Relaxed structures from a DFT study of atomic H adsorbed on Si-terminated TaSi2(10-12)

They can include metastable forms and reference structures, such as a clean host or a free molecule. Learned potentials proposed many of the starting structures, and made any amorphous part.

A slab (HSi60Ta27), relaxed in rev-vdW-DF2 with the first 45 atoms held:
88
Lattice="14.3049 0 0 -4.6427 10.6756 0 0 0 22.5" pbc="T T F"
Si 10.787 1.638 6
Si 6.519 2.264 6.038
Si -0.298 5.197 6
Si 9.74 5.822 6.038
Si 2.923 8.755 6
Si -1.344 9.381 6.038
Si 13.721 0.529 6.488
Si 2.636 4.087 6.488
Si 5.857 7.646 6.488
Ta 8.317 0.564 6.88
Si 4.068 1.101 6.86
Ta 11.538 4.123 6.88
Si 7.289 4.66 6.86
Ta 0.454 7.681 6.88
Si 10.509 8.218 6.86
Ta 0.257 3.004 7.31
Ta 3.478 6.563 7.31
Ta 6.698 10.121 7.31
Ta 1.67 0.107 7.74
Ta 4.891 3.665 7.74
Ta 8.112 7.224 7.74
Si 9.069 3.049 7.759
Si -2.015 6.607 7.759
Si 1.205 10.166 7.759
Si 12.182 1.921 8.132
Si 1.098 5.48 8.132
Si 4.319 9.038 8.132
Si 6.761 2.045 8.581
Si 2.493 2.671 8.62
Si 9.981 5.604 8.581
Si 5.714 6.229 8.62
Si -1.103 9.162 8.581
Si 8.935 9.788 8.62
Si 9.695 0.936 9.069
Si -1.389 4.494 9.069
Si 1.831 8.053 9.069
Si 0.042 1.508 9.442
Si 3.263 5.067 9.442
Si 6.483 8.625 9.442
Ta 4.291 0.971 9.461
Ta 7.512 4.53 9.461
Ta 10.733 8.088 9.461
Ta 10.536 3.411 9.891
Ta -0.548 6.97 9.891
Ta 2.672 10.528 9.891
Ta 11.95 0.513 10.303
Si 5.039 3.439 10.31
Ta 0.864 4.071 10.3
Si 8.265 7.009 10.306
Ta 4.083 7.629 10.301
Si -2.815 10.56 10.31
Si 8.175 2.316 10.695
Si 11.395 5.891 10.697
Si 0.312 9.443 10.698
Si 12.78 3.074 11.157
Si 5.926 6.025 11.246
Si 1.692 6.635 11.172
Si 4.913 10.19 11.175
Si 2.702 2.458 11.26
Si 9.145 9.58 11.259
Si 5.644 1.363 11.722
Si 8.873 4.937 11.695
Si -2.217 8.477 11.708
Ta 0.287 1.406 12.024
Ta 3.51 4.964 12.023
Ta 6.732 8.525 12.022
Si 10.414 1.912 12.194
Si -0.696 5.479 12.193
Si 2.533 9.031 12.209
Ta 3.321 0.229 12.387
Ta 6.526 3.808 12.391
Ta 9.758 7.353 12.38
Ta 7.909 0.877 12.836
Ta 11.129 4.462 12.841
Ta 0.041 8.018 12.834
Si 1.122 3.825 12.94
Si 4.346 7.362 12.947
Si 12.215 0.255 12.951
Si 4.147 2.667 13.244
Si 7.349 6.237 13.241
Si -3.706 9.782 13.237
Si 8.804 3.239 13.509
Si 12.785 2.651 13.553
Si 1.675 6.195 13.578
Si -2.23 6.882 13.62
Si 4.877 9.718 13.577
Si 0.997 10.419 13.618
H 9.891 4.09 14.401

A slab (HSi60Ta27), relaxed in rev-vdW-DF2 with the first 45 atoms held:
88
Lattice="14.3049 0 0 -4.6427 10.6756 0 0 0 22.5" pbc="T T F"
Si 10.787 1.638 6
Si 6.519 2.264 6.038
Si -0.298 5.197 6
Si 9.74 5.822 6.038
Si 2.923 8.755 6
Si -1.344 9.381 6.038
Si 13.721 0.529 6.488
Si 2.636 4.087 6.488
Si 5.857 7.646 6.488
Ta 8.317 0.564 6.88
Si 4.068 1.101 6.86
Ta 11.538 4.123 6.88
Si 7.289 4.66 6.86
Ta 0.454 7.681 6.88
Si 10.509 8.218 6.86
Ta 0.257 3.004 7.31
Ta 3.478 6.563 7.31
Ta 6.698 10.121 7.31
Ta 1.67 0.107 7.74
Ta 4.891 3.665 7.74
Ta 8.112 7.224 7.74
Si 9.069 3.049 7.759
Si -2.015 6.607 7.759
Si 1.205 10.166 7.759
Si 12.182 1.921 8.132
Si 1.098 5.48 8.132
Si 4.319 9.038 8.132
Si 6.761 2.045 8.581
Si 2.493 2.671 8.62
Si 9.981 5.604 8.581
Si 5.714 6.229 8.62
Si -1.103 9.162 8.581
Si 8.935 9.788 8.62
Si 9.695 0.936 9.069
Si -1.389 4.494 9.069
Si 1.831 8.053 9.069
Si 0.042 1.508 9.442
Si 3.263 5.067 9.442
Si 6.483 8.625 9.442
Ta 4.291 0.971 9.461
Ta 7.512 4.53 9.461
Ta 10.733 8.088 9.461
Ta 10.536 3.411 9.891
Ta -0.548 6.97 9.891
Ta 2.672 10.528 9.891
Ta 11.948 0.506 10.315
Si 5.053 3.447 10.306
Ta 0.865 4.072 10.299
Si 8.259 7 10.302
Ta 4.081 7.63 10.295
Si -2.809 10.559 10.335
Si 8.183 2.323 10.694
Si 11.414 5.879 10.688
Si 0.324 9.433 10.686
Si 9.21 9.57 11.128
Si 2.734 2.491 11.223
Si 12.788 3.059 11.178
Si 1.69 6.634 11.165
Si 4.917 10.19 11.172
Si 5.925 6.03 11.259
Si 5.665 1.367 11.705
Si 8.872 4.905 11.714
Si -2.235 8.492 11.736
Ta 3.515 4.979 12.028
Ta 6.764 8.537 12.046
Ta 0.334 1.358 12.074
Si 10.374 1.95 12.177
Si -0.685 5.489 12.205
Si 2.541 9.045 12.206
Ta 3.365 0.272 12.369
Ta 6.546 3.794 12.375
Ta 9.754 7.297 12.36
Ta 7.923 0.916 12.842
Ta 11.147 4.459 12.822
Ta 0.041 8.052 12.839
Si 1.111 3.852 12.934
Si 4.37 7.416 12.933
Si 12.183 0.299 12.965
Si 4.182 2.679 13.237
Si 7.371 6.197 13.249
H 1.7 0.711 13.287
Si 9.5 9.583 13.493
Si 12.755 2.636 13.602
Si 8.867 3.312 13.621
Si 1.701 6.242 13.577
Si -2.214 6.85 13.616
Si 4.957 9.815 13.585
Si 1.013 10.443 13.621

A slab (HSi60Ta27), relaxed in rev-vdW-DF2 with the first 45 atoms held:
88
Lattice="14.3049 0 0 -4.6427 10.6756 0 0 0 22.5" pbc="T T F"
Si 10.787 1.638 6
Si 6.519 2.264 6.038
Si -0.298 5.197 6
Si 9.74 5.822 6.038
Si 2.923 8.755 6
Si -1.344 9.381 6.038
Si 13.721 0.529 6.488
Si 2.636 4.087 6.488
Si 5.857 7.646 6.488
Ta 8.317 0.564 6.88
Si 4.068 1.101 6.86
Ta 11.538 4.123 6.88
Si 7.289 4.66 6.86
Ta 0.454 7.681 6.88
Si 10.509 8.218 6.86
Ta 0.257 3.004 7.31
Ta 3.478 6.563 7.31
Ta 6.698 10.121 7.31
Ta 1.67 0.107 7.74
Ta 4.891 3.665 7.74
Ta 8.112 7.224 7.74
Si 9.069 3.049 7.759
Si -2.015 6.607 7.759
Si 1.205 10.166 7.759
Si 12.182 1.921 8.132
Si 1.098 5.48 8.132
Si 4.319 9.038 8.132
Si 6.761 2.045 8.581
Si 2.493 2.671 8.62
Si 9.981 5.604 8.581
Si 5.714 6.229 8.62
Si -1.103 9.162 8.581
Si 8.935 9.788 8.62
Si 9.695 0.936 9.069
Si -1.389 4.494 9.069
Si 1.831 8.053 9.069
Si 0.042 1.508 9.442
Si 3.263 5.067 9.442
Si 6.483 8.625 9.442
Ta 4.291 0.971 9.461
Ta 7.512 4.53 9.461
Ta 10.733 8.088 9.461
Ta 10.536 3.411 9.891
Ta -0.548 6.97 9.891
Ta 2.672 10.528 9.891
Ta 11.947 0.516 10.304
Si 5.051 3.451 10.313
Ta 0.864 4.078 10.306
Si 8.269 7.002 10.313
Ta 4.086 7.631 10.301
Si -2.817 10.558 10.312
Si 8.177 2.324 10.704
Si 11.399 5.886 10.698
Si 0.32 9.425 10.703
Si 12.775 3.086 11.18
Si 1.695 6.649 11.166
Si 4.912 10.2 11.177
Si 2.691 2.461 11.253
Si 5.925 6.028 11.267
Si 9.144 9.578 11.263
Si 5.667 1.387 11.671
Si 8.872 4.922 11.713
Si -2.196 8.478 11.714
Ta 0.286 1.41 12.024
Ta 3.51 4.969 12.018
Ta 6.731 8.529 12.027
Si 10.396 1.926 12.211
Si -0.691 5.491 12.214
Si 2.531 9.064 12.167
Ta 3.341 0.242 12.374
Ta 6.546 3.801 12.383
Ta 9.779 7.35 12.383
Ta 11.132 4.473 12.84
Si 12.206 0.263 12.946
Ta 7.898 0.903 12.855
Si 1.126 3.803 12.949
Si 4.323 7.403 12.939
Ta 0.072 8.051 12.904
Si 4.154 2.67 13.224
Si 7.386 6.229 13.242
Si -3.688 9.784 13.236
Si 12.748 2.634 13.581
Si 8.858 3.316 13.621
Si 1.695 6.161 13.554
Si -2.213 6.881 13.636
Si 4.922 9.777 13.581
Si 0.969 10.457 13.68
H 0.835 8.937 14.447

A slab (HSi60Ta27), relaxed in rev-vdW-DF2 with the first 45 atoms held:
88
Lattice="14.3049 0 0 -4.6427 10.6756 0 0 0 22.5" pbc="T T F"
Si 10.787 1.638 6
Si 6.519 2.264 6.038
Si -0.298 5.197 6
Si 9.74 5.822 6.038
Si 2.923 8.755 6
Si -1.344 9.381 6.038
Si 13.721 0.529 6.488
Si 2.636 4.087 6.488
Si 5.857 7.646 6.488
Ta 8.317 0.564 6.88
Si 4.068 1.101 6.86
Ta 11.538 4.123 6.88
Si 7.289 4.66 6.86
Ta 0.454 7.681 6.88
Si 10.509 8.218 6.86
Ta 0.257 3.004 7.31
Ta 3.478 6.563 7.31
Ta 6.698 10.121 7.31
Ta 1.67 0.107 7.74
Ta 4.891 3.665 7.74
Ta 8.112 7.224 7.74
Si 9.069 3.049 7.759
Si -2.015 6.607 7.759
Si 1.205 10.166 7.759
Si 12.182 1.921 8.132
Si 1.098 5.48 8.132
Si 4.319 9.038 8.132
Si 6.761 2.045 8.581
Si 2.493 2.671 8.62
Si 9.981 5.604 8.581
Si 5.714 6.229 8.62
Si -1.103 9.162 8.581
Si 8.935 9.788 8.62
Si 9.695 0.936 9.069
Si -1.389 4.494 9.069
Si 1.831 8.053 9.069
Si 0.042 1.508 9.442
Si 3.263 5.067 9.442
Si 6.483 8.625 9.442
Ta 4.291 0.971 9.461
Ta 7.512 4.53 9.461
Ta 10.733 8.088 9.461
Ta 10.536 3.411 9.891
Ta -0.548 6.97 9.891
Ta 2.672 10.528 9.891
Ta 11.949 0.517 10.301
Si 5.048 3.441 10.313
Ta 0.866 4.083 10.302
Si 8.269 7.002 10.314
Ta 4.086 7.628 10.298
Si -2.818 10.559 10.314
Si 8.179 2.325 10.698
Si 11.405 5.88 10.696
Si 0.309 9.452 10.696
Si 12.777 3.087 11.169
Si 1.701 6.641 11.171
Si 4.914 10.198 11.169
Si 2.691 2.462 11.272
Si 5.916 6.021 11.271
Si 9.135 9.577 11.265
Si 5.647 1.354 11.721
Si 8.869 4.918 11.712
Si -2.206 8.478 11.717
Ta 0.285 1.415 12.026
Ta 3.508 4.968 12.011
Ta 6.723 8.525 12.031
Si 10.405 1.928 12.214
Si -0.691 5.465 12.219
Si 2.53 9.048 12.2
Ta 3.323 0.231 12.388
Ta 6.543 3.788 12.389
Ta 9.772 7.347 12.389
Ta 7.911 0.915 12.836
Ta 11.132 4.478 12.839
Ta 0.082 8.022 12.805
Si 12.203 0.284 12.94
Si 1.148 3.895 12.927
Si 4.286 7.397 12.944
Si 4.164 2.665 13.237
Si 7.383 6.23 13.236
Si -3.703 9.792 13.23
Si 12.804 2.686 13.575
Si 8.864 3.316 13.621
Si -2.2 6.874 13.618
Si 4.913 9.782 13.575
Si 1.007 10.408 13.625
Si 1.825 6.278 13.761
H 2.166 5.944 15.197

A slab (HSi60Ta27), relaxed in rev-vdW-DF2 with the first 45 atoms held:
88
Lattice="14.3049 0 0 -4.6427 10.6756 0 0 0 22.5" pbc="T T F"
Si 10.787 1.638 6
Si 6.519 2.264 6.038
Si -0.298 5.197 6
Si 9.74 5.822 6.038
Si 2.923 8.755 6
Si -1.344 9.381 6.038
Si 13.721 0.529 6.488
Si 2.636 4.087 6.488
Si 5.857 7.646 6.488
Ta 8.317 0.564 6.88
Si 4.068 1.101 6.86
Ta 11.538 4.123 6.88
Si 7.289 4.66 6.86
Ta 0.454 7.681 6.88
Si 10.509 8.218 6.86
Ta 0.257 3.004 7.31
Ta 3.478 6.563 7.31
Ta 6.698 10.121 7.31
Ta 1.67 0.107 7.74
Ta 4.891 3.665 7.74
Ta 8.112 7.224 7.74
Si 9.069 3.049 7.759
Si -2.015 6.607 7.759
Si 1.205 10.166 7.759
Si 12.182 1.921 8.132
Si 1.098 5.48 8.132
Si 4.319 9.038 8.132
Si 6.761 2.045 8.581
Si 2.493 2.671 8.62
Si 9.981 5.604 8.581
Si 5.714 6.229 8.62
Si -1.103 9.162 8.581
Si 8.935 9.788 8.62
Si 9.695 0.936 9.069
Si -1.389 4.494 9.069
Si 1.831 8.053 9.069
Si 0.042 1.508 9.442
Si 3.263 5.067 9.442
Si 6.483 8.625 9.442
Ta 4.291 0.971 9.461
Ta 7.512 4.53 9.461
Ta 10.733 8.088 9.461
Ta 10.536 3.411 9.891
Ta -0.548 6.97 9.891
Ta 2.672 10.528 9.891
Ta 11.938 0.517 10.291
Si 5.047 3.437 10.312
Ta 0.864 4.067 10.297
Si 8.27 7.005 10.32
Ta 4.086 7.629 10.302
Si -2.822 10.558 10.325
Si 8.174 2.329 10.697
Si 11.401 5.884 10.698
Si 0.315 9.442 10.704
Si 12.772 3.081 11.172
Si 1.695 6.632 11.168
Si 9.128 9.573 11.227
Si 4.91 10.2 11.17
Si 2.696 2.446 11.266
Si 5.926 6.016 11.258
Si 5.638 1.347 11.725
Si 8.873 4.926 11.716
Si -2.202 8.463 11.675
Ta 0.274 1.394 12.018
Ta 3.512 4.962 12.027
Ta 6.728 8.529 12.02
Si 10.401 1.924 12.207
Si -0.676 5.469 12.204
Si 2.544 9.04 12.205
Ta 3.31 0.21 12.447
Ta 6.547 3.785 12.384
Ta 9.781 7.366 12.412
Ta 7.913 0.913 12.837
Ta 11.136 4.474 12.839
Ta 0.058 8.017 12.84
Si 12.193 0.262 12.933
Si 1.141 3.794 12.942
Si 4.344 7.387 12.943
Si 7.38 6.231 13.242
Si 4.16 2.663 13.251
Si -3.673 9.802 13.264
Si 12.756 2.634 13.574
Si 8.867 3.313 13.617
Si 1.698 6.203 13.568
Si -2.204 6.853 13.616
Si 4.909 9.768 13.572
Si 1.036 10.412 13.635
H -2.125 9.995 13.984
